Relaxed structures: AgGa2S3I

In AgGa2S3I, one S atom in 15 (next to 2 Ag and 2 Ga) was replaced by N, P or Se. All runs used one cell of 35 atoms, in which the atoms and the lattice relaxed.

N substituting for S (next to 2 Ag and 2 Ga) in AgGa2S3I (Cm), 1 in 15, spin-polarized, relaxed in HSE06:
35
Lattice="-5.3063 1.8681 -7.1852 -1.0834 7.4677 7.1256 7.4706 1.8664 -7.0672" pbc="T T T"
Ga 1.426 5.58 -10.584
S 1.98 7.482 -9.466
S 1.882 3.721 -9.35
I -1.61 3.739 -7.424
I 4.67 5.592 -7.393
Ag 7.367 1.882 -7.102
Ag 1.111 7.442 -7.112
Ag 1.244 3.33 -6.836
S -4.836 3.716 -5.468
S 1.54 5.5 -5.445
S 1.553 9.34 -5.419
N 1.669 1.868 -5.171
Ga -2.598 3.715 -5.087
Ga -2.609 7.483 -5.083
Ga 3.776 5.588 -5.014
Ga 3.567 1.864 -4.922
S -1.857 1.867 -3.899
S -1.976 5.603 -3.872
S 4.404 3.737 -3.777
S 4.415 7.467 -3.807
S -1.985 9.332 -3.844
Ga 0.523 1.866 -3.634
Ga 0.348 5.597 -3.464
Ga 0.35 9.344 -3.467
S 0.898 3.718 -2.338
S 0.8 7.475 -2.257
I 3.596 5.605 -0.275
I -2.687 7.463 -0.299
I 3.428 9.333 -0.181
Ag 0.025 3.732 0.013
Ag 0.174 7.887 0.267
S 0.465 5.717 1.641
Ga -3.68 7.487 2.036
Ga -0.725 5.618 3.616
S -0.207 7.479 4.789

N substituting for S (next to 2 Ag and 2 Ga) in AgGa2S3I (Cm), 1 in 15, spin-polarized, relaxed in PBEsol (doubtful: it relaxed to a cell whose proportions differ from the given one's by over 8%):
35
Lattice="-5.2262 1.8525 -6.9397 -1.0975 7.4036 6.9043 7.4162 1.8492 -6.8695" pbc="T T T"
Ga 1.429 5.542 -10.232
S 2.075 7.422 -9.128
S 1.978 3.696 -9.015
I -1.566 3.71 -7.242
I 4.648 5.54 -7.24
Ag 1.09 7.4 -6.888
Ag 1.242 3.295 -6.657
S -4.794 3.673 -5.323
S 1.504 5.473 -5.345
S 1.531 9.269 -5.295
N 1.638 1.849 -5.074
Ga -2.56 3.678 -4.908
Ga 3.73 5.543 -4.863
Ga -2.585 7.418 -4.909
Ga 3.503 1.848 -4.802
S -1.839 1.851 -3.685
S -1.972 5.553 -3.665
S 4.338 3.706 -3.605
S 4.356 7.403 -3.623
S -1.981 9.253 -3.648
Ga 0.542 1.848 -3.538
Ga 0.354 5.541 -3.341
Ga 0.341 9.264 -3.336
S 0.971 3.683 -2.219
S 0.887 7.407 -2.143
I 3.563 5.558 -0.344
I -2.654 7.397 -0.335
I 3.444 9.253 -0.254
Ag -0.01 3.68 0.019
Ag 6.209 9.257 -0.003
Ag 0.164 7.825 0.22
S 0.421 5.646 1.515
Ga -3.653 7.426 1.997
Ga -0.725 5.575 3.514
S -0.134 7.413 4.682

N substituting for S (next to 2 Ag and 2 Ga) in AgGa2S3I (Cm), 1 in 15, spin-polarized, relaxed in r2SCAN:
35
Lattice="-5.2832 1.8662 -7.1208 -1.0821 7.4559 7.0633 7.4429 1.8631 -7.0079" pbc="T T T"
Ga 1.405 5.579 -10.48
S 1.998 7.477 -9.38
S 1.888 3.722 -9.253
I -1.609 3.737 -7.375
I 4.659 5.581 -7.349
Ag 1.128 7.455 -7.052
Ag 1.262 3.307 -6.79
S -4.828 3.7 -5.421
S 1.517 5.509 -5.418
S 1.535 9.333 -5.368
N 1.654 1.862 -5.148
Ga -2.593 3.706 -5.033
Ga 3.748 5.582 -4.969
Ga -2.61 7.472 -5.038
Ga 3.531 1.862 -4.882
S -1.857 1.864 -3.837
S -1.984 5.596 -3.814
S 4.384 7.455 -3.751
S -1.994 9.316 -3.789
S 4.37 3.735 -3.724
Ga 0.527 1.862 -3.62
Ga 0.34 5.585 -3.43
Ga 0.331 9.33 -3.419
S 0.912 3.71 -2.315
S 0.817 7.459 -2.224
I 3.59 5.6 -0.294
I -2.684 7.45 -0.31
I 3.444 9.319 -0.195
Ag 0.045 3.7 0.011
Ag 6.289 9.328 0.012
Ag 0.196 7.892 0.246
S 0.447 5.691 1.599
Ga -3.673 7.477 2.03
Ga -0.727 5.612 3.581
S -0.182 7.466 4.746

P substituting for S (next to 2 Ag and 2 Ga) in AgGa2S3I (Cm), 1 in 15, spin-polarized, relaxed in HSE06:
35
Lattice="-5.3509 1.8684 -7.2795 -1.1371 7.4735 7.2544 7.6295 1.8714 -7.2317" pbc="T T T"
Ag 2.275 3.732 -14.443
Ga 1.567 5.625 -10.806
S 2.052 3.734 -9.627
S 2.061 7.491 -9.602
I -1.718 3.742 -7.51
I 4.763 5.602 -7.483
Ag 1.155 3.477 -7.284
Ag 1.148 7.375 -7.241
P 1.592 1.874 -5.476
S -4.864 3.782 -5.527
S 1.625 5.465 -5.503
S 1.646 9.287 -5.523
Ga 3.873 1.871 -5.064
Ga -2.629 3.734 -5.129
Ga 3.874 5.586 -5.1
Ga -2.605 7.498 -5.132
S -2.001 1.868 -3.895
S 4.593 3.75 -3.875
S -1.941 5.614 -3.935
S 4.558 7.468 -3.909
S -1.883 9.334 -3.909
Ga 0.444 9.331 -3.575
Ga 0.351 1.872 -3.508
Ga 0.396 5.577 -3.545
S 0.927 7.456 -2.375
S 0.822 3.743 -2.287
I -2.832 7.467 -0.255
I 3.65 5.607 -0.232
I 3.671 9.344 -0.198
Ag 0.037 7.735 -0.029
Ag -0.029 3.853 0.083
S 0.495 5.757 1.767
Ga -3.752 7.474 2.122
Ga -0.733 5.63 3.73
S -0.29 7.48 4.96

P substituting for S (next to 2 Ag and 2 Ga) in AgGa2S3I (Cm), 1 in 15, spin-polarized, relaxed in PBEsol (doubtful: it relaxed to a cell whose proportions differ from the given one's by over 8%):
35
Lattice="-5.2602 1.8556 -7.0226 -1.1491 7.4211 7.021 7.561 1.8574 -7.0215" pbc="T T T"
Ag 2.264 3.699 -13.986
Ga 1.576 5.582 -10.44
S 2.135 3.719 -9.257
S 2.154 7.435 -9.245
I -1.673 3.714 -7.338
I 4.75 5.566 -7.333
Ag 1.119 3.592 -7.011
Ag 1.129 7.37 -7.012
P 1.542 1.857 -5.41
S -4.811 3.743 -5.385
S 1.606 5.492 -5.388
S 1.612 9.235 -5.38
Ga -2.58 3.7 -4.955
Ga 3.852 5.55 -4.953
Ga -2.55 7.443 -4.955
Ga 3.789 1.856 -4.938
S -1.976 1.858 -3.681
S 4.517 3.719 -3.705
S -1.922 5.569 -3.728
S 4.495 7.418 -3.722
S -1.884 9.274 -3.706
Ga 0.39 1.854 -3.418
Ga 0.411 5.54 -3.408
Ga 0.435 9.267 -3.414
S 0.933 3.708 -2.185
S 0.999 7.398 -2.236
I 3.616 5.565 -0.312
I -2.809 7.419 -0.309
I 3.63 9.277 -0.289
Ag -0.016 7.538 0.009
Ag -0.048 3.785 0.058
S 0.461 5.653 1.654
Ga -3.721 7.429 2.074
Ga -0.732 5.592 3.638
S -0.2 7.432 4.841

P substituting for S (next to 2 Ag and 2 Ga) in AgGa2S3I (Cm), 1 in 15, spin-polarized, relaxed in r2SCAN:
35
Lattice="-5.3184 1.8667 -7.214 -1.1345 7.4655 7.1919 7.5918 1.8697 -7.173" pbc="T T T"
Ag 2.287 3.722 -14.329
Ga 1.552 5.622 -10.708
S 2.059 3.736 -9.533
S 2.083 7.486 -9.519
I -1.704 3.74 -7.465
I 4.746 5.595 -7.444
Ag 1.172 3.485 -7.205
Ag 1.167 7.386 -7.191
S -4.85 3.772 -5.49
S 1.604 5.485 -5.477
S 1.624 9.281 -5.479
P 1.568 1.871 -5.443
Ga -2.619 3.728 -5.083
Ga 3.85 5.582 -5.06
Ga -2.592 7.489 -5.086
Ga 3.832 1.869 -5.02
S -1.944 5.606 -3.878
S 4.52 7.461 -3.854
S -2.003 1.867 -3.834
S 4.55 3.749 -3.822
S -1.891 9.323 -3.849
Ga 0.351 1.868 -3.481
Ga 0.39 5.571 -3.512
Ga 0.431 9.321 -3.529
S 0.852 3.737 -2.268
S 0.942 7.444 -2.345
I 3.637 5.603 -0.253
I -2.815 7.458 -0.269
I 3.654 9.334 -0.216
Ag 0.059 7.717 -0.016
Ag -0.009 3.834 0.069
S 0.479 5.729 1.731
Ga -3.739 7.468 2.111
Ga -0.735 5.625 3.7
S -0.26 7.471 4.92

Se substituting for S (next to 2 Ag and 2 Ga) in AgGa2S3I (Cm), 1 in 15, relaxed in HSE06:
35
Lattice="-5.3305 1.881 -7.2867 -1.1532 7.5231 7.2769 7.6356 1.8802 -7.2669" pbc="T T T"
Ga 1.586 5.651 -10.831
S 2.061 3.771 -9.636
S 2.049 7.522 -9.611
I -1.726 3.762 -7.513
I 4.778 5.644 -7.503
Ag 1.117 3.905 -7.323
Ag 1.139 7.526 -7.263
Se 1.587 1.88 -5.59
S -4.842 3.772 -5.512
S 1.649 5.666 -5.488
S 1.636 9.393 -5.485
Ga 3.926 1.881 -5.141
Ga -2.608 3.763 -5.123
Ga 3.889 5.643 -5.118
Ga -2.596 7.522 -5.122
S -1.956 1.882 -3.904
S 4.585 3.762 -3.928
S -1.906 5.641 -3.929
S 4.576 7.521 -3.916
S -1.902 9.405 -3.932
Ga 0.376 1.88 -3.511
Ga 0.428 5.638 -3.546
Ga 0.425 9.399 -3.537
S 0.884 3.763 -2.331
S 0.908 7.512 -2.347
I 3.623 5.643 -0.222
I -2.885 7.525 -0.229
I 3.682 9.404 -0.245
Ag -0.013 3.774 0.019
Ag -0.043 7.37 -0.036
Ag -6.451 9.391 0.031
S 0.494 5.616 1.805
Ga -3.764 7.521 2.164
Ga -0.728 5.643 3.749
S -0.262 7.523 4.949

Se substituting for S (next to 2 Ag and 2 Ga) in AgGa2S3I (Cm), 1 in 15, relaxed in PBEsol (doubtful: it relaxed to a cell whose proportions differ from the given one's by over 8%):
35
Lattice="-5.2397 1.8663 -7.0357 -1.1645 7.4647 7.0489 7.5694 1.8668 -7.0628" pbc="T T T"
Ag 2.324 3.722 -14.057
Ga 1.61 5.609 -10.479
S 2.166 3.744 -9.294
S 2.151 7.462 -9.261
I 4.755 5.598 -7.354
I -1.668 3.731 -7.343
Ag 1.098 3.908 -7.112
Ag 1.114 7.456 -7.045
Se 1.55 1.865 -5.484
S -4.792 3.752 -5.385
S 1.626 5.627 -5.37
S 1.606 9.315 -5.376
Ga 3.879 1.867 -4.995
Ga -2.564 3.734 -4.96
Ga 3.86 5.6 -4.973
Ga -2.547 7.465 -4.951
S -1.949 1.869 -3.7
S 4.519 3.732 -3.746
S -1.892 5.595 -3.723
S 4.509 7.465 -3.734
S -1.892 9.335 -3.723
Ga 0.385 1.865 -3.384
Ga 0.439 5.592 -3.413
Ga 0.434 9.327 -3.408
S 0.977 3.731 -2.212
S 0.997 7.454 -2.227
I 3.585 5.598 -0.298
I -2.843 7.464 -0.285
I 3.638 9.33 -0.321
Ag -0.048 3.767 0.007
Ag -0.079 7.276 -0.048
S 0.457 5.57 1.704
Ga -3.733 7.463 2.101
Ga -0.732 5.602 3.663
S -0.187 7.47 4.847

Se substituting for S (next to 2 Ag and 2 Ga) in AgGa2S3I (Cm), 1 in 15, relaxed in r2SCAN:
35
Lattice="-5.2955 1.8776 -7.2283 -1.1526 7.5077 7.2232 7.5992 1.8765 -7.2187" pbc="T T T"
Ga 1.579 5.639 -10.749
S 2.087 3.765 -9.561
S 2.072 7.504 -9.534
I -1.705 3.754 -7.472
I 4.763 5.632 -7.466
Ag 1.134 3.936 -7.282
Ag 1.154 7.505 -7.22
Se 1.56 1.875 -5.577
S -4.828 3.768 -5.483
S 1.632 5.661 -5.454
S 1.612 9.373 -5.457
Ga 3.892 1.877 -5.11
Ga -2.598 3.756 -5.081
Ga 3.868 5.632 -5.078
Ga -2.582 7.507 -5.075
S 4.545 3.752 -3.878
S -1.908 5.629 -3.871
S 4.537 7.507 -3.863
S -1.909 9.389 -3.875
S -1.96 1.88 -3.848
Ga 0.373 1.876 -3.489
Ga 0.423 5.627 -3.511
Ga 0.416 9.382 -3.504
S 0.914 3.753 -2.313
S 0.93 7.499 -2.322
I 3.666 9.385 -0.265
I 3.605 5.631 -0.236
I -2.869 7.51 -0.24
Ag 0.007 3.777 0.003
Ag -0.031 7.311 -0.046
Ag -6.396 9.372 0.026
S 0.476 5.597 1.789
Ga -3.755 7.507 2.153
Ga -0.734 5.633 3.734
S -0.235 7.512 4.916
